K2CaCl4 (I4/mmm)

K2CaCl4 was modelled from Rb2CaBr4 (I4/mmm; itself a constructed crystal) by replacing Rb by K, then replacing Br by Cl.

How was it computed?
VASP relaxed the cell in HSE06, with PBE PAW potentials (Cl, K_sv, Ca_sv), a 520 eV cutoff, Gaussian smearing of 0.02 eV, 25% exact exchange screened at 0.2 1/Å, and energies, forces and stresses corrected to twice the k-points along each axis by r2SCAN's change. A copy was also relaxed with r2SCAN (VASP) and the machine-learned potential PET-MAD-S 1.6+D3(BJ).

Computing times, on virtual CPUs of a shared Intel Xeon server
Method | k-points | One run
HSE06 (VASP) | 3×3×3 | 11 min on 2 CPUs
r2SCAN (VASP) | 4×4×4 | 2.2 min on 1 CPU
TPSS (VASP) | 4×4×4 | 3.3 min on 1 CPU
MS-B86bl (VASP) | 4×4×4 | 3.1 min on 1 CPU
DD-PBE0 (VASP) | 3×3×3 | 2.4 min on 6 CPUs
PET-MAD-S 1.6+D3(BJ) | n/a | under 1 s on 1 CPU
One run is the wall time to compute the 7-atom cell from scratch, at fixed geometry with those k-points, plus any analysis of its bands, orbitals and charges, which differs between methods. One run of DD-PBE0 (VASP) leaves out the run for its permittivity. Semilocal runs correct the energies, forces and stresses of HSE06 (VASP) for a coarse k-mesh, and a single run's time leaves them out.

A machine-learned potential finds that this structure, once disturbed, distorts and gains at least 21 meV per atom. The HSE06 k-mesh is coarse, which can put its gap about 0.05 eV off.

What does the calculation predict?
Band gap (eV): HSE06 gives 6.05, r2SCAN gives 5.49
Formation energy (eV/atom): HSE06 gives −2.246, r2SCAN gives −2.408, PET-MAD-S 1.6+D3(BJ) gives −2.500
Volume per atom (Å³): HSE06 gives 32.67, r2SCAN gives 32.00, PET-MAD-S 1.6+D3(BJ) gives 31.31
Bulk modulus (GPa): PET-MAD-S 1.6+D3(BJ) gives 22

In HSE06 the gap is indirect; the conduction edge is mainly Cl s and K s. The hybrid DD-PBE0 in the program VASP disagrees on the band gap, giving 8.09 eV.

What is known of its stability?
At 0 K, PBEsol in the program GPAW finds it unstable, with imaginary vibration at the zone centre (down to 43i cm⁻¹).

Where are the atoms?
The crystal is tetragonal (I4/mmm). Its primitive cell in POSCAR format:
K2CaCl4
1.0
0 -5.3453 0
-5.3453 0 0
2.6726 -2.6726 -8.0028
Ca Cl K
1 4 2
Direct
0 0 0
0.5 0 0
0 0.5 0
0.1687 0.8313 0.6627
0.8313 0.1687 0.3373
0.3583 0.6417 0.2834
0.6417 0.3583 0.7166